Relaxed point defects in BiAlO3 (R3c)

Each is one defect in a periodic cell, named by the atoms that it adds and removes. Nearby atoms may have rearranged, and its site needn't be the most stable one. Unless it was free, the lattice is the bulk crystal's, which may come from another functional.

One interstitial Ni atom (Al16Bi16NiO48, charge +1, atomic moments summing to 1 μB), loosely relaxed in r2SCAN:
81
Lattice="-5.3726 -9.3057 0 -10.7453 0 0 -5.3726 -3.1019 -8.9046" pbc="T T T"
Bi -16.126 -12.37 -8.881
Al -18.829 -10.863 -8.124
Al -13.417 -10.835 -8.131
Al -16.144 -6.197 -8.128
Al -10.762 -6.193 -8.03
O -18.583 -9.251 -7.188
O -13.176 -9.243 -7.165
O -6.777 -2.509 -7.187
O -14.928 -11.451 -7.149
O -9.565 -11.44 -7.14
O -14.893 -7.202 -7.13
O -9.484 -7.184 -7.116
O -12.281 -6.771 -7.112
O -6.892 -6.774 -7.113
O -15.903 -4.595 -7.126
O -10.53 -4.601 -7.081
O -12.151 -2.52 -7.146
Bi -16.164 -9.467 -6.763
Bi -10.715 -9.324 -6.691
Bi -13.438 -4.68 -6.675
Bi -8.091 -4.69 -6.673
Al -13.374 -7.8 -5.921
Al -8.091 -7.757 -5.902
Al -5.39 -3.049 -5.949
Al -10.768 -3.14 -5.84
O -14.752 -8.706 -4.967
O -17.367 -8.457 -4.952
O -16.348 -10.824 -4.926
O -10.974 -10.778 -4.934
O -9.33 -8.758 -4.935
O -11.923 -8.345 -4.907
Bi -15.964 -6.693 -4.907
O -13.685 -6.182 -4.926
O -8.286 -6.138 -4.907
O -12.076 -4.098 -4.902
O -6.759 -3.907 -4.942
O -14.69 -3.701 -4.87
O -9.289 -3.703 -4.874
Bi -10.748 -6.232 -4.432
Bi -8.016 -1.662 -4.427
Bi -2.693 -1.559 -4.429
Al -10.746 -9.273 -3.672
Ni -5.402 -4.557 -3.747
Al -16.12 -9.374 -3.645
Al -8.109 -4.661 -3.625
Al -13.417 -4.65 -3.607
O -15.896 -7.695 -2.787
O -12.198 -9.961 -2.666
O -6.879 -9.898 -2.692
O -10.479 -7.7 -2.699
O -12.153 -5.679 -2.696
O -9.591 -5.241 -2.669
O -13.186 -3.032 -2.663
O -7.889 -3.031 -2.653
O -9.473 -0.976 -2.687
O -4.081 -0.956 -2.693
O -6.806 -5.539 -2.64
O -14.804 -5.263 -2.554
Bi -13.488 -7.709 -2.232
Bi -8.012 -7.728 -2.239
Bi -10.738 -3.118 -2.21
Bi -5.44 -2.76 -2.06
Al -5.375 -6.129 -1.484
Al -10.745 -6.202 -1.426
Al -8.138 -1.505 -1.399
Al -2.658 -1.514 -1.408
O -13.705 -9.219 -0.467
O -8.258 -9.196 -0.493
O -11.996 -7.223 -0.465
O -6.618 -7.154 -0.507
O -14.623 -6.783 -0.477
O -9.238 -6.768 -0.455
O -11.042 -4.59 -0.471
O -5.62 -4.535 -0.411
O -9.361 -2.543 -0.449
O -3.952 -2.448 -0.389
O -11.933 -2.111 -0.443
O -6.65 -2.069 -0.342
Bi -8.004 -4.671 -0.039
Bi -2.748 -4.66 -0.035
Bi -0.039 -0.005 -0.017

One interstitial Ni atom (Al16Bi16NiO48, charge +3, atomic moments summing to 0.9 μB), relaxed in r2SCAN:
81
Lattice="-5.3726 -9.3057 0 -10.7453 0 0 -5.3726 -3.1019 -8.9046" pbc="T T T"
Bi -16.115 -12.339 -8.879
Al -18.826 -10.867 -8.123
Al -13.42 -10.83 -8.122
Al -16.141 -6.185 -8.114
Al -10.751 -6.205 -8.027
O -12.149 -11.799 -7.191
O -18.566 -9.242 -7.193
O -13.184 -9.226 -7.159
O -12.131 -2.506 -7.156
O -14.914 -11.468 -7.134
O -9.548 -11.424 -7.119
O -9.477 -7.181 -7.114
O -12.301 -6.754 -7.135
O -6.9 -6.741 -7.099
O -15.895 -4.563 -7.149
O -10.526 -4.615 -7.069
O -14.94 -7.157 -7.031
Bi -16.177 -9.506 -6.797
Bi -10.691 -9.34 -6.69
Bi -13.412 -4.727 -6.707
Bi -8.139 -4.715 -6.686
Al -5.402 -3.028 -5.981
Al -13.346 -7.805 -5.916
Al -8.089 -7.746 -5.893
Al -10.772 -3.138 -5.839
O -17.334 -8.408 -4.965
O -16.368 -10.806 -4.929
O -10.997 -10.771 -4.944
O -9.298 -8.778 -4.92
O -14.736 -8.679 -4.936
O -11.898 -8.33 -4.906
Bi -15.9 -6.766 -4.924
O -13.648 -6.173 -4.922
O -8.312 -6.126 -4.908
O -12.121 -4.058 -4.921
O -6.708 -3.924 -4.91
O -9.28 -3.687 -4.861
O -14.804 -3.745 -4.792
Bi -10.748 -6.26 -4.42
Bi -13.428 -1.582 -4.435
Bi -8.034 -1.647 -4.421
Ni -5.402 -4.566 -3.785
Al -10.747 -9.289 -3.684
Al -16.129 -9.379 -3.629
Al -13.379 -4.649 -3.613
Al -8.134 -4.648 -3.64
O -15.887 -7.695 -2.774
O -6.683 -5.444 -2.757
O -12.2 -9.971 -2.663
O -6.924 -9.881 -2.724
O -10.476 -7.716 -2.697
O -12.157 -5.668 -2.67
O -13.177 -3.039 -2.662
O -7.88 -3.027 -2.651
O -9.49 -0.986 -2.673
O -4.118 -0.999 -2.683
O -9.55 -5.262 -2.628
O -4.129 -5.212 -2.637
Bi -13.464 -7.761 -2.218
Bi -8.053 -7.767 -2.232
Bi -10.733 -3.143 -2.191
Bi -5.462 -2.744 -2.039
Al -5.365 -6.146 -1.483
Al -10.746 -6.207 -1.41
Al -8.157 -1.517 -1.392
Al -2.661 -1.537 -1.419
O -13.72 -9.223 -0.463
O -8.243 -9.196 -0.518
O -11.999 -7.231 -0.461
O -6.672 -7.069 -0.536
O -14.609 -6.752 -0.508
O -11.929 -2.105 -0.45
O -9.274 -6.799 -0.421
O -11.037 -4.599 -0.438
O -5.646 -4.522 -0.434
O -9.351 -2.559 -0.428
O -3.977 -2.451 -0.408
O -6.633 -2.056 -0.361
Bi -7.984 -4.723 -0.051
Bi -13.446 -4.67 -0.018
Bi -0.049 -0.03 -0.018

One interstitial Ag atom (AgAl16Bi16O48, charge +1), loosely relaxed in r2SCAN:
81
Lattice="-5.3726 -9.3057 0 -10.7453 0 0 -5.3726 -3.1019 -8.9046" pbc="T T T"
Bi -18.765 -7.808 -8.863
Al -13.429 -10.866 -8.151
Al -18.826 -10.906 -8.111
Al -16.127 -6.197 -8.104
Al -10.752 -6.217 -8.014
O -9.584 -11.479 -7.176
O -12.184 -2.617 -7.15
O -14.878 -11.478 -7.091
O -18.572 -9.304 -7.132
O -14.84 -7.212 -7.138
O -9.45 -7.219 -7.094
O -17.568 -6.902 -7.091
O -12.231 -6.903 -7.113
O -15.851 -4.629 -7.129
O -6.822 -2.6 -7.081
O -13.215 -9.357 -6.992
O -10.52 -4.657 -7.049
Bi -16.29 -9.093 -6.78
Bi -10.774 -9.284 -6.668
Bi -13.473 -4.678 -6.678
Bi -8.107 -4.644 -6.663
Al -13.425 -7.734 -5.869
Al -10.837 -3.166 -5.919
Al -5.338 -3.157 -5.945
Al -8.11 -7.733 -5.819
Bi -13.988 -10.705 -5.162
O -16.227 -10.808 -4.954
O -10.702 -10.797 -4.992
O -9.309 -8.743 -4.868
O -14.764 -8.645 -4.882
O -17.344 -8.385 -4.898
O -13.64 -6.155 -4.919
O -8.32 -6.16 -4.87
O -6.605 -4.235 -4.945
O -14.613 -3.735 -4.915
O -9.253 -3.715 -4.911
O -11.942 -8.4 -4.839
O -12.011 -4.099 -4.838
Bi -8.21 -10.842 -4.442
Bi -10.776 -6.19 -4.435
Bi -5.414 -6.241 -4.418
Al -13.39 -4.708 -3.664
Al -16.161 -9.319 -3.599
Al -10.727 -9.226 -3.588
Al -8.114 -4.727 -3.6
Ag -6.726 -2.318 -3.638
O -17.602 -10.03 -2.702
O -10.42 -7.681 -2.657
O -12.195 -5.738 -2.666
O -9.647 -5.275 -2.705
O -4.176 -5.348 -2.688
O -9.471 -1.013 -2.659
O -4.063 -0.963 -2.662
O -15.955 -7.761 -2.612
O -6.802 -5.686 -2.647
O -13.389 -3.141 -2.6
O -8.116 -3.287 -2.372
O -12.099 -9.721 -2.349
Bi -13.44 -7.793 -2.231
Bi -8.082 -7.759 -2.213
Bi -10.572 -3.045 -2.244
Bi -4.906 -3.305 -2.078
Al -5.379 -6.278 -1.371
Al -10.747 -6.221 -1.413
Al -8.067 -1.544 -1.38
Al -2.597 -1.524 -1.378
O -8.237 -9.232 -0.471
O -11.99 -7.282 -0.455
O -9.186 -6.763 -0.47
O -13.731 -9.28 -0.413
O -6.602 -7.196 -0.352
O -14.586 -6.808 -0.443
O -10.986 -4.662 -0.402
O -5.517 -4.632 -0.411
O -9.341 -2.561 -0.378
O -11.913 -2.172 -0.416
O -3.895 -2.494 -0.334
O -6.593 -2.151 -0.328
Bi -8.062 -4.564 -0.064
Bi -5.517 -0.114 -0.11
Bi -5.382 -9.303 -0.008

One interstitial Ag atom (AgAl16Bi16O48, charge +3), loosely relaxed in r2SCAN:
81
Lattice="-5.3726 -9.3057 0 -10.7453 0 0 -5.3726 -3.1019 -8.9046" pbc="T T T"
Bi -16.132 -12.324 -8.88
Al -16.136 -6.183 -8.161
Al -18.842 -10.862 -8.136
Al -13.414 -10.837 -8.117
Al -10.757 -6.21 -8.017
O -18.605 -9.236 -7.183
O -6.78 -2.522 -7.202
O -17.492 -11.747 -7.127
O -14.915 -11.476 -7.142
O -9.569 -11.413 -7.146
O -13.162 -9.243 -7.142
O -14.891 -7.157 -7.108
O -9.437 -7.126 -7.101
O -12.275 -6.779 -7.1
O -6.843 -6.768 -7.057
O -15.866 -4.586 -7.136
O -10.56 -4.606 -7.056
Bi -16.252 -9.609 -6.829
Bi -10.702 -9.343 -6.683
Bi -13.402 -4.765 -6.703
Bi -8.187 -4.75 -6.706
Al -5.399 -3.011 -6.026
Al -13.345 -7.821 -5.902
Al -8.107 -7.763 -5.874
Al -10.774 -3.157 -5.819
Bi -15.978 -6.821 -5.174
O -6.767 -3.891 -4.978
O -16.34 -10.823 -4.911
O -10.986 -10.779 -4.947
O -9.333 -8.755 -4.914
O -14.753 -8.658 -4.938
O -17.381 -8.471 -4.931
O -11.926 -8.345 -4.864
O -13.653 -6.153 -4.938
O -8.294 -6.129 -4.886
O -12.098 -4.059 -4.896
O -14.725 -3.695 -4.855
O -9.287 -3.699 -4.869
Bi -10.767 -6.288 -4.417
Bi -8.044 -1.656 -4.429
Bi -13.402 -1.559 -4.408
Ag -5.4 -4.594 -3.76
Al -10.743 -9.278 -3.677
Al -16.119 -9.341 -3.625
Al -13.332 -4.66 -3.608
Al -8.195 -4.655 -3.628
O -6.883 -9.902 -2.689
O -15.884 -7.708 -2.688
O -10.461 -7.713 -2.68
O -12.149 -5.691 -2.674
O -13.195 -3.041 -2.653
O -7.907 -3.036 -2.673
O -9.444 -0.938 -2.692
O -4.075 -0.938 -2.676
O -12.16 -10.002 -2.637
O -6.797 -5.498 -2.635
O -9.597 -5.246 -2.63
O -14.774 -5.271 -2.534
Bi -13.571 -7.77 -2.255
Bi -8.061 -7.787 -2.231
Bi -10.735 -3.144 -2.208
Bi -5.454 -2.613 -2.007
Al -10.759 -6.208 -1.405
Al -5.373 -6.185 -1.417
Al -8.162 -1.512 -1.388
Al -2.654 -1.529 -1.398
O -13.709 -9.214 -0.463
O -8.254 -9.193 -0.505
O -6.661 -7.11 -0.483
O -14.595 -6.757 -0.476
O -11.061 -4.581 -0.465
O -9.375 -2.543 -0.461
O -11.974 -7.213 -0.409
O -9.254 -6.777 -0.425
O -5.615 -4.557 -0.384
O -3.973 -2.41 -0.364
O -11.948 -2.109 -0.421
O -6.671 -2.065 -0.313
Bi -7.963 -4.738 -0.039
Bi -2.732 -4.68 -0.029
Bi -0.062 -0.034 -0.042

One interstitial Ag atom (AgAl16Bi16O48, charge -1), loosely relaxed in r2SCAN:
81
Lattice="-5.3726 -9.3057 0 -10.7453 0 0 -5.3726 -3.1019 -8.9046" pbc="T T T"
Al -18.784 -10.879 -8.111
Al -13.411 -10.846 -8.149
Al -16.118 -6.187 -8.103
Al -10.792 -6.192 -8
O -9.379 -7.189 -7.269
O -9.611 -11.452 -7.248
O -14.798 -7.164 -7.158
O -12.18 -2.63 -7.163
O -14.869 -11.448 -7.1
O -12.186 -6.878 -7.053
O -15.862 -4.621 -7.11
O -6.824 -2.601 -7.077
O -18.585 -9.392 -6.973
O -13.194 -9.331 -7.038
O -17.482 -6.884 -7.007
O -10.504 -4.67 -6.985
Bi -13.442 -4.697 -6.761
Bi -10.788 -9.273 -6.747
Bi -16.29 -9.169 -6.742
Bi -8.086 -4.687 -6.748
Al -5.337 -3.125 -5.961
Al -8.094 -7.753 -5.901
Al -13.43 -7.738 -5.909
Al -10.79 -3.137 -5.944
O -16.211 -10.79 -4.983
Bi -13.849 -10.752 -4.995
O -10.742 -10.757 -5.023
O -13.612 -6.139 -4.975
O -8.344 -6.137 -4.961
O -14.562 -3.68 -4.982
O -14.768 -8.66 -4.929
O -9.404 -8.599 -4.924
O -6.596 -4.223 -4.943
O -11.96 -4.106 -4.883
O -9.196 -3.651 -4.916
O -17.362 -8.392 -4.847
O -12.011 -8.417 -4.831
Bi -8.166 -10.85 -4.472
Bi -10.767 -6.237 -4.509
Bi -5.433 -6.227 -4.521
Al -13.347 -4.7 -3.771
Al -10.758 -9.243 -3.654
Al -8.097 -4.723 -3.657
Al -16.126 -9.306 -3.613
Ag -6.385 -2.53 -3.388
O -14.889 -5.48 -2.858
O -9.633 -5.319 -2.805
O -13.245 -3.043 -2.759
O -9.367 -1.005 -2.791
O -9.335 -10.102 -2.722
O -17.518 -10 -2.66
O -10.484 -7.686 -2.664
O -6.807 -5.757 -2.71
O -12.188 -5.66 -2.662
O -15.887 -7.815 -2.562
O -12.098 -9.777 -2.399
O -8.163 -3.314 -2.366
Bi -13.433 -7.753 -2.263
Bi -8.152 -7.836 -2.307
Bi -10.537 -3.096 -2.265
Bi -4.605 -3.524 -1.881
Al -5.436 -6.331 -1.411
Al -10.726 -6.213 -1.444
Al -8.056 -1.501 -1.409
Al -2.565 -1.454 -1.397
O -13.745 -9.182 -0.489
O -8.175 -9.164 -0.503
O -9.142 -6.752 -0.526
O -14.565 -6.692 -0.468
O -10.748 -4.58 -0.516
O -11.985 -7.181 -0.439
O -5.755 -4.71 -0.361
O -9.393 -2.377 -0.406
O -12.009 -2.243 -0.38
O -6.534 -7.239 -0.309
O -4.007 -2.077 -0.267
O -6.681 -2.083 -0.216
Bi -5.412 -0.201 -0.151
Bi -13.34 -4.772 -0.111
Bi -8.106 -4.583 -0.133
Bi -16.128 -9.312 -0.041

One interstitial Ag atom (AgAl16Bi16O48, charge -3), loosely relaxed in r2SCAN:
81
Lattice="-5.3726 -9.3057 0 -10.7453 0 0 -5.3726 -3.1019 -8.9046" pbc="T T T"
Bi -10.403 -3.295 -8.863
Al -16.134 -6.2 -8.182
Al -18.801 -10.892 -8.092
Al -13.428 -10.759 -8.128
Al -10.776 -6.265 -8.081
O -17.517 -7.184 -7.252
O -9.697 -11.404 -7.186
O -15.024 -11.329 -7.159
O -8.231 -9.264 -7.154
O -14.838 -7.237 -7.227
O -12.217 -6.949 -7.164
O -15.8 -4.558 -7.161
Bi -8.243 -4.521 -7.107
O -6.922 -2.652 -7.131
O -13.209 -9.32 -7.035
O -9.449 -6.949 -6.997
O -10.984 -4.629 -7.043
Bi -10.667 -9.313 -6.792
Bi -13.366 -4.545 -6.807
O -12.325 -2.403 -6.823
Bi -16.094 -9.203 -6.74
Al -13.329 -7.822 -5.972
Al -8.147 -7.739 -5.885
Al -5.345 -3.081 -5.858
Al -10.793 -3.058 -5.81
Ag -6.288 -5.717 -5.544
O -13.38 -6.052 -5.086
O -9.214 -3.799 -5.085
O -10.986 -10.716 -5.048
O -14.776 -8.695 -4.986
O -9.389 -8.748 -4.89
O -17.486 -8.647 -4.945
O -14.53 -3.624 -4.917
O -16.195 -10.863 -4.765
O -12.013 -8.331 -4.758
Bi -18.72 -10.686 -4.573
O -8.336 -6.344 -4.571
O -11.866 -4.006 -4.622
O -6.629 -3.662 -4.558
Bi -10.804 -6.202 -4.502
Bi -7.926 -1.745 -4.531
Bi -15.267 -6.654 -4.05
Al -10.745 -9.316 -3.666
Al -8.095 -4.668 -3.65
Al -16.144 -9.428 -3.593
Al -13.353 -4.491 -3.615
O -4.098 -1.075 -2.763
O -12.139 -10.183 -2.71
O -17.617 -10.047 -2.694
O -12.262 -5.758 -2.656
O -9.708 -5.191 -2.731
O -8.221 -3.042 -2.688
O -10.532 -7.736 -2.614
O -14.783 -10.022 -2.541
O -5.636 -7.824 -2.496
O -4.162 -5.054 -2.55
O -13.146 -3.116 -2.481
Bi -7.959 -7.602 -2.396
O -6.948 -5.501 -2.366
Bi -10.682 -3.121 -2.369
Bi -13.23 -7.858 -2.274
Bi -5.373 -3.078 -2.291
Al -2.66 -1.57 -1.486
Al -10.733 -6.214 -1.414
Al -8.107 -1.537 -1.407
Al -5.44 -6.179 -1.293
O -8.243 -9.136 -0.622
O -14.608 -6.938 -0.607
O -11.021 -4.514 -0.609
O -9.198 -6.687 -0.473
O -9.415 -2.505 -0.458
O -6.73 -2.408 -0.474
O -4.11 -2.406 -0.493
O -5.462 -4.663 -0.3
O -13.579 -9.374 -0.219
O -6.557 -7.141 -0.207
O -12.025 -6.927 -0.219
O -1.327 -2.06 -0.249
Bi -16.125 -9.301 -0.061
Bi -13.334 -4.86 -0.132
Bi -7.993 -4.541 -0.096

One interstitial Ag atom (AgAl16Bi16O48, charge -2, atomic moments summing to 0.9 μB), loosely relaxed in r2SCAN:
81
Lattice="-5.3726 -9.3057 0 -10.7453 0 0 -5.3726 -3.1019 -8.9046" pbc="T T T"
Al -16.118 -6.219 -8.179
Al -18.816 -10.859 -8.108
Al -13.442 -10.797 -8.131
Al -10.777 -6.202 -8.116
O -15.021 -11.431 -7.204
O -9.679 -11.4 -7.189
O -18.932 -9.233 -7.193
O -14.822 -7.251 -7.218
O -17.491 -7.158 -7.217
O -15.771 -4.569 -7.166
O -10.856 -4.549 -7.187
O -12.178 -6.933 -7.148
Bi -8.272 -4.498 -7.093
O -6.892 -2.662 -7.121
O -13.19 -9.332 -7.041
O -9.375 -6.918 -7.048
O -17.651 -11.703 -6.888
Bi -10.687 -9.319 -6.768
Bi -13.361 -4.539 -6.752
Bi -16.146 -9.15 -6.739
Al -13.33 -7.822 -5.97
Al -5.35 -3.068 -5.867
Al -8.136 -7.757 -5.842
Al -10.778 -3.058 -5.831
Ag -6.3 -5.68 -5.546
O -13.405 -6.084 -5.077
O -9.213 -3.822 -5.092
O -10.99 -10.72 -5.044
O -14.788 -8.702 -4.986
O -9.4 -8.747 -4.909
O -17.465 -8.646 -4.947
O -14.544 -3.632 -4.928
O -12.017 -8.344 -4.757
O -16.204 -10.897 -4.729
O -11.918 -4.056 -4.745
O -8.315 -6.355 -4.552
Bi -18.709 -10.747 -4.504
Bi -10.797 -6.227 -4.473
O -6.631 -3.661 -4.543
Bi -7.932 -1.744 -4.519
Bi -15.303 -6.648 -4.076
Al -10.746 -9.316 -3.672
Al -16.152 -9.429 -3.589
Al -8.097 -4.679 -3.627
Al -13.35 -4.511 -3.61
O -4.113 -1.073 -2.764
O -12.142 -10.197 -2.712
O -6.903 -9.984 -2.654
O -12.242 -5.758 -2.665
O -9.709 -5.196 -2.723
O -8.249 -3.04 -2.697
O -10.526 -7.747 -2.613
O -4.147 -5.058 -2.554
O -13.162 -3.054 -2.576
O -14.796 -10.022 -2.519
O -5.621 -7.804 -2.501
Bi -13.282 -7.845 -2.316
Bi -7.946 -7.615 -2.344
O -6.937 -5.482 -2.339
Bi -10.662 -3.122 -2.309
Bi -5.358 -3.054 -2.32
Al -10.742 -6.191 -1.398
Al -8.095 -1.553 -1.413
Al -2.701 -1.534 -1.446
Al -5.422 -6.197 -1.295
O -14.563 -6.947 -0.613
O -11.021 -4.536 -0.575
O -8.374 -9.183 -0.522
O -9.195 -6.69 -0.462
O -9.4 -2.529 -0.459
O -6.705 -2.452 -0.514
O -4.043 -2.465 -0.475
O -5.376 -4.705 -0.255
O -12.049 -2.074 -0.271
O -6.576 -7.185 -0.243
O -11.89 -7.126 -0.217
O -8.145 -0.093 -0.218
Bi -16.092 -9.325 -0.063
Bi -7.974 -4.575 -0.08
Bi -10.743 -9.192 -0.036
Bi -2.798 -4.663 -0.04

One interstitial Ag atom (AgAl16Bi16O48, atomic moments summing to 0.8 μB), loosely relaxed in r2SCAN:
81
Lattice="-5.3726 -9.3057 0 -10.7453 0 0 -5.3726 -3.1019 -8.9046" pbc="T T T"
Al -13.408 -10.848 -8.167
Al -18.796 -10.889 -8.123
Al -16.112 -6.186 -8.116
Al -10.761 -6.197 -8.021
O -9.58 -11.465 -7.21
O -14.835 -7.21 -7.153
O -9.422 -7.209 -7.179
O -12.157 -2.605 -7.168
O -14.851 -11.462 -7.099
O -18.583 -9.327 -7.095
O -17.534 -6.9 -7.1
O -12.227 -6.867 -7.11
O -15.847 -4.623 -7.122
O -6.806 -2.595 -7.095
O -13.194 -9.349 -7.012
O -10.516 -4.65 -7.031
Bi -16.276 -9.106 -6.782
Bi -10.756 -9.29 -6.71
Bi -13.441 -4.68 -6.725
Bi -8.083 -4.66 -6.712
Al -5.323 -3.14 -5.951
Al -13.418 -7.732 -5.904
Al -8.091 -7.743 -5.877
Al -10.804 -3.147 -5.931
Bi -13.906 -10.728 -5.117
O -16.192 -10.803 -4.966
O -10.717 -10.773 -5.015
O -13.629 -6.142 -4.964
O -6.593 -4.224 -4.958
O -14.746 -8.652 -4.909
O -9.324 -8.694 -4.901
O -17.334 -8.395 -4.908
O -11.952 -8.393 -4.851
O -8.307 -6.158 -4.928
O -11.981 -4.1 -4.87
O -14.578 -3.701 -4.937
O -9.212 -3.695 -4.927
Bi -8.169 -10.836 -4.46
Bi -16.143 -6.242 -4.472
Bi -10.762 -6.216 -4.482
Al -13.36 -4.702 -3.723
Al -16.124 -9.318 -3.615
Al -10.72 -9.237 -3.625
Al -8.096 -4.731 -3.645
Ag -6.602 -2.405 -3.532
O -14.896 -5.412 -2.775
O -9.63 -5.305 -2.773
O -9.385 -10.226 -2.698
O -17.565 -9.998 -2.704
O -10.43 -7.69 -2.672
O -12.177 -5.715 -2.696
O -6.795 -5.703 -2.683
O -13.289 -3.1 -2.667
O -9.414 -0.999 -2.706
O -15.933 -7.772 -2.62
O -12.088 -9.73 -2.38
O -8.152 -3.314 -2.36
Bi -13.417 -7.778 -2.257
Bi -8.081 -7.776 -2.258
Bi -10.542 -3.077 -2.258
Bi -4.763 -3.384 -2.024
Al -5.391 -6.29 -1.403
Al -10.724 -6.217 -1.446
Al -8.058 -1.509 -1.39
Al -2.572 -1.485 -1.392
O -13.725 -9.221 -0.453
O -8.204 -9.19 -0.499
O -11.981 -7.221 -0.463
O -9.161 -6.75 -0.502
O -14.572 -6.743 -0.461
O -10.883 -4.608 -0.491
O -6.573 -7.205 -0.362
O -5.63 -4.65 -0.398
O -9.341 -2.466 -0.373
O -11.927 -2.169 -0.411
O -3.934 -2.281 -0.288
O -6.623 -2.111 -0.294
Bi -8.056 -4.549 -0.123
Bi -5.45 -0.161 -0.13
Bi -13.378 -4.739 -0.046
Bi -10.746 -0.009 -0.025

One interstitial Ag atom (AgAl16Bi16O48, charge +2, atomic moments summing to 0.9 μB), loosely relaxed in r2SCAN:
81
Lattice="-5.3726 -9.3057 0 -10.7453 0 0 -5.3726 -3.1019 -8.9046" pbc="T T T"
Bi -18.758 -7.815 -8.86
Al -18.816 -10.912 -8.111
Al -13.421 -10.871 -8.144
Al -16.125 -6.197 -8.109
Al -10.754 -6.221 -8.01
O -9.567 -11.498 -7.186
O -14.83 -7.212 -7.154
O -14.875 -11.494 -7.091
O -18.59 -9.307 -7.126
O -9.457 -7.207 -7.068
O -17.564 -6.919 -7.099
O -12.225 -6.909 -7.108
O -15.858 -4.643 -7.122
O -10.506 -4.643 -7.063
O -12.179 -2.623 -7.142
O -6.805 -2.601 -7.096
O -13.213 -9.352 -7.003
Bi -16.316 -9.067 -6.798
Bi -10.782 -9.224 -6.673
Bi -13.493 -4.68 -6.672
Bi -8.145 -4.624 -6.659
Al -5.313 -3.148 -5.977
Al -13.43 -7.73 -5.864
Al -10.85 -3.168 -5.898
Al -8.11 -7.721 -5.807
Bi -14.022 -10.687 -5.156
O -16.242 -10.812 -4.953
O -10.716 -10.795 -4.981
O -9.314 -8.733 -4.855
O -14.771 -8.642 -4.892
O -17.345 -8.382 -4.892
O -11.932 -8.383 -4.858
O -13.658 -6.157 -4.913
O -8.268 -6.136 -4.872
O -6.602 -4.13 -4.881
O -14.608 -3.723 -4.921
O -9.266 -3.721 -4.905
O -12.018 -4.114 -4.838
Bi -8.196 -10.838 -4.429
Bi -10.8 -6.181 -4.409
Bi -5.416 -6.246 -4.398
Al -13.407 -4.701 -3.662
Ag -6.698 -2.342 -3.708
Al -16.167 -9.314 -3.604
Al -10.716 -9.225 -3.6
Al -8.123 -4.741 -3.583
O -17.598 -10.024 -2.694
O -12.2 -5.727 -2.663
O -9.625 -5.285 -2.672
O -4.175 -5.341 -2.68
O -9.493 -1.03 -2.67
O -4.061 -0.964 -2.657
O -15.919 -7.749 -2.637
O -10.47 -7.7 -2.628
O -6.799 -5.695 -2.635
O -13.37 -3.133 -2.6
O -12.129 -9.873 -2.506
O -8.019 -3.252 -2.435
Bi -13.457 -7.784 -2.224
Bi -8.112 -7.751 -2.197
Bi -10.651 -3.008 -2.235
Bi -4.907 -3.3 -2.044
Al -5.38 -6.272 -1.372
Al -10.757 -6.219 -1.394
Al -8.058 -1.57 -1.396
Al -2.607 -1.513 -1.374
O -8.245 -9.234 -0.458
O -14.586 -6.847 -0.468
O -9.195 -6.767 -0.452
O -13.667 -9.295 -0.45
O -11.994 -7.269 -0.433
O -6.601 -7.211 -0.368
O -11.008 -4.662 -0.392
O -5.495 -4.649 -0.387
O -9.329 -2.594 -0.418
O -11.898 -2.166 -0.435
O -3.872 -2.499 -0.316
O -6.564 -2.165 -0.34
Bi -5.504 -0.112 -0.051
Bi -5.385 -9.279 -0.014
Bi -8.07 -4.589 -0.039

One interstitial N atom (Al16Bi16NO48, charge -3), relaxed in r2SCAN:
81
Lattice="-5.3726 -9.3057 0 -10.7453 0 0 -5.3726 -3.1019 -8.9046" pbc="T T T"
Bi -10.752 -3.164 -8.85
Al -18.776 -10.783 -8.126
Al -10.766 -6.206 -8.119
Al -13.451 -10.857 -8.047
Al -16.115 -5.88 -7.784
O -15.265 -4.208 -7.45
O -7.036 -6.841 -7.274
O -9.582 -11.146 -7.216
O -18.496 -9.223 -7.197
O -14.948 -11.541 -7.12
O -9.556 -7.231 -7.119
O -12.312 -6.887 -7.137
O -6.794 -2.598 -7.066
O -12.195 -2.54 -7.121
O -13.363 -9.32 -6.985
O -14.995 -7.119 -6.951
O -10.639 -4.652 -6.963
Bi -10.774 -9.281 -6.712
Bi -8.125 -4.752 -6.726
Bi -13.206 -4.641 -6.701
Bi -16.091 -9.23 -6.65
O -6.029 -5.085 -6.154
Al -8.104 -7.743 -5.935
Al -5.396 -3.292 -5.855
Al -13.462 -7.761 -5.823
Al -10.707 -3.068 -5.768
O -10.908 -10.676 -4.983
O -17.351 -8.312 -4.96
O -16.334 -10.745 -4.92
O -9.306 -8.736 -4.934
O -13.64 -6.117 -4.864
O -8.33 -6.121 -4.927
O -14.573 -3.608 -4.865
O -14.783 -8.609 -4.785
O -11.97 -8.3 -4.813
O -9.257 -3.654 -4.777
O -11.967 -4.019 -4.736
Bi -7.832 -1.745 -4.587
Bi -16.061 -6.39 -4.474
Bi -8.089 -10.81 -4.431
Bi -10.805 -6.177 -4.434
N -6.649 -3.592 -4.353
Al -10.752 -9.297 -3.66
Al -16.036 -9.416 -3.573
Al -8.073 -4.659 -3.553
Al -13.464 -4.617 -3.616
O -12.192 -10.087 -2.668
O -6.846 -9.961 -2.681
O -10.509 -7.74 -2.676
O -12.238 -5.73 -2.67
O -9.614 -5.313 -2.676
O -4.272 -5.192 -2.681
O -4.056 -0.953 -2.699
O -6.858 -5.777 -2.622
O -9.455 -1.117 -2.598
O -15.888 -7.833 -2.517
Bi -5.533 -3.159 -2.479
O -13.215 -3.084 -2.519
Bi -13.472 -7.804 -2.256
Bi -8.094 -7.763 -2.186
O -7.861 -3.313 -2.167
Bi -10.762 -3.122 -2.069
Al -10.784 -6.273 -1.42
Al -5.41 -6.158 -1.412
Al -8.085 -1.601 -1.354
Al -2.696 -1.545 -1.357
O -13.7 -9.225 -0.499
O -8.243 -9.216 -0.453
O -12.002 -7.314 -0.477
O -9.274 -6.85 -0.454
O -14.581 -6.747 -0.55
O -11.092 -4.723 -0.489
O -5.697 -4.545 -0.471
O -6.654 -7.099 -0.328
O -9.365 -2.668 -0.338
O -11.883 -2.058 -0.321
O -3.898 -2.405 -0.216
O -6.664 -2.031 -0.198
Bi -5.302 -9.109 -0.066
Bi -13.403 -4.584 -0.088
Bi -8.08 -4.584 -0.066
